Relaxed surfaces of Hf2SnN (P63/mmc)

Miller indices refer to the conventional cell with roughly a = 3.3 Å, c = 14.4 Å. A slab's termination, or an adsorbate's site, needn't be the most stable one. Unless it was free, the lattice is the bulk crystal's, which may come from another functional.

A (10-10) slab (16 Hf, 8 N and 8 Sn atoms), relaxed in r2SCAN:
32
Lattice="3.2524 0 0 0 14.5029 0 0 0 27.2055" pbc="T T F"
Sn 1.626 3.626 7.496
Hf 0 1.323 8.658
Hf 0 5.928 8.658
N 1.626 0.014 9.351
N 1.626 7.237 9.351
Hf 0 8.387 10.334
Hf 0 13.367 10.334
Sn 0 3.626 10.422
Sn 1.626 10.877 10.744
Hf 1.626 1.275 11.336
Hf 1.626 5.977 11.336
N 0 7.256 12.228
N 0 14.498 12.228
Hf 1.626 8.522 13.127
Hf 1.626 13.232 13.127
Sn 1.626 3.626 13.324
Sn 0 10.877 13.882
Hf 0 1.271 14.078
Hf 0 5.981 14.078
N 1.626 0.005 14.977
N 1.626 7.247 14.977
Hf 0 8.526 15.87
Hf 0 13.228 15.87
Sn 0 3.626 16.461
Sn 1.626 10.877 16.784
Hf 1.626 1.136 16.872
Hf 1.626 6.116 16.872
N 0 7.266 17.855
N 0 14.489 17.855
Hf 1.626 8.575 18.547
Hf 1.626 13.18 18.547
Sn 0 10.877 19.709

A (0001) slab (4 Hf, 2 N and 2 Sn atoms), relaxed in r2SCAN with the first 3 atoms held:
8
Lattice="3.2524 0 0 -1.6262 2.8167 0 0 0 27.1265" pbc="T T F"
N 0 0 11.126
Hf 1.626 0.939 12.375
Sn 0 1.878 14.751
Sn 1.626 0.939 7.352
Hf 0 1.878 9.897
Hf 1.626 0.939 17.123
N 0 0 18.36
Hf 0 1.878 19.584

A (10-11) slab (32 Hf, 16 N and 16 Sn atoms), relaxed in r2SCAN:
64
Lattice="3.2524 0 0 0 29.5478 0 0 0 26.06" pbc="T T F"
Sn 1.626 3.33 7.636
Sn 0 18.09 7.641
N 0 7.179 7.804
Hf 0 0.905 8.448
Hf 1.626 15.637 8.428
Hf 1.626 8.084 8.619
Hf 0 22.808 8.79
N 0 14.23 8.87
N 1.626 29.045 8.882
Hf 0 5.529 9.011
Hf 1.626 20.299 9.028
Sn 1.626 25.207 9.549
Hf 1.626 12.929 9.621
Hf 0 27.727 9.627
Sn 0 10.417 9.687
N 1.626 6.567 10.2
N 0 21.263 10.316
Sn 0 2.896 10.55
Sn 1.626 17.678 10.493
Hf 0 15.143 11.042
Hf 1.626 0.377 11.065
Hf 0 7.634 11.407
Hf 1.626 22.408 11.381
N 1.626 13.683 11.667
N 0 28.467 11.678
Hf 1.626 5.038 11.888
Hf 0 19.785 11.889
Hf 0 12.269 12.339
Hf 1.626 27.039 12.33
Sn 0 24.554 12.626
Sn 1.626 9.779 12.684
N 0 6.035 13.026
N 1.626 20.828 13.034
Sn 1.626 2.309 13.434
Sn 0 17.084 13.376
Hf 1.626 14.594 13.721
Hf 0 29.372 13.73
Hf 1.626 7.078 14.171
Hf 0 21.825 14.172
N 0 13.18 14.393
N 1.626 27.944 14.382
Hf 0 4.455 14.679
Hf 1.626 19.229 14.653
Hf 1.626 11.72 15.018
Hf 0 26.486 14.995
Sn 1.626 23.967 15.51
Sn 0 9.184 15.567
N 1.626 5.6 15.744
N 0 20.296 15.86
Hf 0 13.934 16.439
Sn 1.626 16.445 16.373
Hf 1.626 28.683 16.433
Sn 0 1.656 16.511
Hf 0 6.564 17.032
Hf 1.626 21.334 17.049
N 1.626 12.633 17.19
N 0 27.366 17.178
Hf 1.626 4.055 17.27
Hf 0 18.778 17.441
Hf 0 11.226 17.632
Hf 1.626 25.957 17.612
N 1.626 19.684 18.256
Sn 1.626 8.773 18.419
Sn 0 23.533 18.424

A (10-12) slab (16 Hf, 8 N and 8 Sn atoms), relaxed in r2SCAN:
32
Lattice="3.2524 0 0 0 15.5586 0 0 0 25.5317" pbc="T T F"
Hf 0 4.762 7.695
Sn 0 1.949 7.877
Hf 1.626 14.972 8.667
N 1.626 5.713 8.784
N 0 13.501 8.833
Sn 0 9.489 8.988
Hf 1.626 12.065 9.34
Hf 0 6.51 10.047
Hf 1.626 3.804 10.121
Sn 1.626 1.05 11.026
Hf 0 14.035 11.129
N 0 4.721 11.437
N 1.626 12.489 11.485
Sn 1.626 8.448 11.748
Hf 0 10.976 11.88
Hf 0 2.904 12.773
Hf 1.626 5.516 12.759
Hf 1.626 13.003 13.652
Sn 0 15.531 13.784
N 0 11.489 14.047
N 1.626 3.699 14.094
Hf 1.626 9.943 14.403
Sn 0 7.37 14.505
Hf 0 4.616 15.41
Hf 1.626 1.909 15.485
Hf 0 11.913 16.191
Sn 1.626 14.489 16.544
N 0 2.707 16.748
N 1.626 10.477 16.699
Hf 0 9.007 16.864
Sn 1.626 6.471 17.655
Hf 1.626 3.657 17.836

A (10-13) slab (40 Hf, 20 N and 20 Sn atoms), relaxed in r2SCAN:
80
Lattice="3.2524 0 0 0 33.5701 0 0 0 27.1685" pbc="T T F"
N 0 6.108 7.76
Sn 1.626 9.969 8.246
Sn 0 26.727 8.268
Sn 0 1.346 8.423
Sn 1.626 18.127 8.469
Hf 1.626 21.069 8.512
Hf 0 4.242 8.62
Hf 1.626 6.903 8.682
N 1.626 13.927 8.7
N 0 30.738 8.716
Hf 0 15.407 8.75
Hf 1.626 32.221 8.774
Hf 0 23.589 8.922
Hf 0 12.43 8.981
Hf 1.626 29.237 8.987
N 1.626 4.868 9.923
N 0 21.554 9.919
Sn 0 8.487 10.835
Sn 1.626 25.299 10.816
Hf 0 19.571 10.863
Hf 1.626 2.772 10.952
Hf 1.626 14.088 11.055
Hf 0 30.88 11.072
N 0 12.492 11.175
N 1.626 29.297 11.183
Sn 0 16.682 11.302
Hf 1.626 22.229 11.329
Sn 1.626 33.472 11.34
Hf 0 5.434 11.383
Hf 1.626 10.945 11.365
Hf 0 27.746 11.361
N 1.626 20.203 12.325
N 0 3.431 12.383
Hf 1.626 18.205 13.335
Sn 0 23.808 13.321
Hf 0 1.426 13.396
Sn 1.626 7.018 13.356
Hf 0 12.683 13.417
Hf 1.626 29.468 13.425
N 1.626 11.113 13.584
N 0 27.898 13.584
Hf 1.626 26.329 13.743
Hf 1.626 4.021 13.833
Hf 0 9.544 13.752
Sn 1.626 15.208 13.813
Hf 0 20.8 13.772
Sn 0 31.988 13.847
N 1.626 2.023 14.844
N 0 18.795 14.785
Hf 1.626 -0.002 15.839
Hf 1.626 11.281 15.803
Hf 0 16.792 15.785
Sn 1.626 22.325 15.828
Hf 0 28.05 15.807
Sn 0 5.544 15.866
N 0 9.735 15.993
N 1.626 26.5 15.985
Hf 1.626 8.138 16.113
Hf 0 24.916 16.097
Hf 1.626 19.454 16.217
Hf 0 2.655 16.305
Sn 0 13.739 16.334
Sn 1.626 30.497 16.353
N 0 0.672 17.249
N 1.626 17.358 17.245
Hf 0 9.796 18.188
Hf 1.626 26.559 18.181
Hf 0 32.207 18.246
Hf 0 6.819 18.418
Hf 1.626 23.576 18.395
N 1.626 8.299 18.469
Hf 1.626 15.324 18.486
Hf 0 17.985 18.549
N 0 25.059 18.453
Hf 1.626 1.157 18.657
Sn 1.626 4.099 18.7
Sn 0 20.881 18.745
Sn 1.626 12.257 18.923
Sn 0 29.069 18.9
N 0 16.119 19.408

A (20-21) slab (32 Hf, 16 N and 16 Sn atoms), relaxed in r2SCAN with the first 28 atoms held:
64
Lattice="3.2524 0 0 1.6262 29.1423 0 0 0 28.0868" pbc="T T F"
Hf 1.626 19.955 11.705
Sn 1.626 2.974 11.943
N 3.252 13.891 12.06
Sn 1.626 24.808 12.176
Hf 1.626 7.826 12.414
Hf 3.252 0.517 12.648
N 3.252 21.108 12.76
Hf 1.626 12.556 12.873
Hf 3.252 5.248 13.107
Sn 1.626 17.409 13.344
N 3.252 28.326 13.461
Sn 3.252 10.1 13.578
Hf 1.626 22.261 13.816
Hf 3.252 14.953 14.049
N 1.626 6.401 14.162
Hf 1.626 26.991 14.275
Hf 3.252 19.683 14.509
Sn 3.252 2.701 14.746
N 1.626 13.618 14.863
Sn 3.252 24.535 14.98
Hf 3.252 7.554 15.217
Hf 1.626 0.245 15.451
N 1.626 20.836 15.564
Hf 3.252 12.284 15.677
Hf 1.626 4.976 15.91
Sn 3.252 17.136 16.148
N 1.626 28.053 16.265
Sn 1.626 9.828 16.382
Sn 1.626 17.992 7.707
Hf 3.252 5.723 7.78
N 1.626 6.932 8.562
Hf 3.252 15.527 8.638
Sn 3.252 3.037 8.667
Hf 3.252 20.236 9.092
N 1.626 14.153 9.203
Hf 3.252 7.975 9.671
N 1.626 21.485 9.926
Hf 1.626 0.758 10.063
Hf 3.252 12.926 10.086
Hf 1.626 5.39 10.345
Sn 1.626 10.407 10.42
Sn 3.252 17.699 10.529
N 1.626 28.51 10.609
Hf 3.252 22.495 11.055
Hf 1.626 15.244 11.293
N 3.252 6.638 11.393
Hf 3.252 27.296 11.524
Hf 3.252 21.999 16.575
Hf 1.626 14.646 16.809
N 3.252 6.073 16.973
Hf 3.252 26.703 17.026
Hf 1.626 19.454 17.266
N 3.252 13.435 17.719
Sn 1.626 2.449 17.783
Hf 1.626 7.292 17.83
Sn 1.626 24.253 17.785
Hf 1.626 29.057 18.222
Hf 1.626 12.037 18.289
N 3.252 20.479 18.381
N 3.252 27.817 19.098
Sn 3.252 9.548 19.204
Hf 1.626 21.727 19.212
Hf 1.626 26.439 19.675
Sn 3.252 23.969 20.604

A (20-23) slab (32 Hf, 16 N and 16 Sn atoms), relaxed in r2SCAN with the first 25 atoms held:
64
Lattice="3.2524 0 0 1.6262 30.2116 0 0 0 26.0423" pbc="T T F"
N 1.626 28.636 10.993
Hf 3.252 27.174 11.545
Hf 3.252 7.111 11.568
Sn 1.626 17.143 11.556
N 3.252 20.886 11.669
Hf 1.626 4.45 11.77
Hf 3.252 14.598 11.793
Sn 1.626 24.63 11.782
N 1.626 13.136 12.345
Sn 1.626 1.643 12.908
Hf 3.252 11.674 12.897
Hf 1.626 21.823 12.92
N 3.252 5.386 13.021
Sn 1.626 9.13 13.134
Hf 3.252 19.162 13.122
Hf 1.626 29.31 13.145
N 3.252 27.848 13.697
Hf 1.626 26.386 14.249
Hf 1.626 6.323 14.272
Sn 3.252 16.355 14.261
N 1.626 20.098 14.373
Hf 3.252 3.662 14.475
Hf 1.626 13.811 14.497
Sn 3.252 23.842 14.486
N 3.252 12.349 15.049
Sn 1.626 3.144 7.384
Hf 3.252 0.599 7.937
N 3.252 29.359 8.261
Sn 3.252 17.896 8.759
Sn 3.252 25.428 8.825
Hf 1.626 27.986 8.897
Hf 3.252 5.244 8.99
Hf 1.626 7.761 9.001
Hf 1.626 15.359 9.268
N 1.626 21.685 9.29
N 3.252 13.906 9.561
Hf 3.252 22.606 10.047
Sn 3.252 2.491 10.143
Sn 3.252 10.031 10.074
Hf 1.626 12.539 10.226
N 1.626 6.092 10.371
Hf 1.626 19.953 10.38
Hf 3.252 30.115 10.488
Hf 1.626 10.867 15.546
Hf 3.252 21.091 15.612
N 1.626 4.602 15.784
Hf 1.626 18.352 15.803
Hf 3.252 28.417 15.831
Sn 3.252 0.735 15.89
Sn 3.252 8.291 15.867
N 1.626 27.049 16.496
Hf 3.252 25.598 16.763
N 3.252 19.433 16.981
Hf 3.252 5.516 17.075
Hf 1.626 2.931 17.205
Hf 3.252 12.918 17.163
Sn 1.626 15.419 17.359
Sn 1.626 23.044 17.58
N 1.626 11.541 17.802
N 3.252 3.753 18.105
Hf 3.252 10.098 18.102
Hf 1.626 20.217 18.295
Hf 3.252 17.73 18.355
Sn 1.626 7.582 18.684

A (0001) slab (16 Hf, 8 N and 8 Sn atoms), relaxed in r2SCAN:
32
Lattice="3.2524 0 0 0 11.2666 0 0 0 29.5029" pbc="T T F"
Sn 0 9.371 7.427
Sn 1.626 0.942 7.467
Hf 0 1.897 9.898
Hf 1.626 4.69 9.889
Hf 0 7.51 9.875
Hf 1.626 10.317 9.951
N 0 0.029 11.117
N 1.626 2.834 11.129
N 0 5.613 11.125
N 1.626 8.429 11.123
Hf 1.626 0.942 12.39
Hf 0 3.752 12.372
Hf 1.626 6.574 12.361
Hf 0 9.39 12.399
Sn 1.626 4.699 14.747
Sn 0 7.511 14.741
Sn 0 1.878 14.761
Sn 1.626 10.332 14.756
Hf 1.626 0.941 17.142
Hf 0 3.756 17.104
Hf 1.626 6.576 17.113
Hf 0 9.385 17.131
N 1.626 2.795 18.38
N 0 5.663 18.386
N 1.626 8.467 18.374
N 0 11.246 18.378
Hf 0 1.877 19.628
Hf 1.626 4.684 19.552
Hf 0 7.53 19.605
Hf 1.626 10.323 19.614
Sn 1.626 6.575 22.036
Sn 0 3.738 22.076
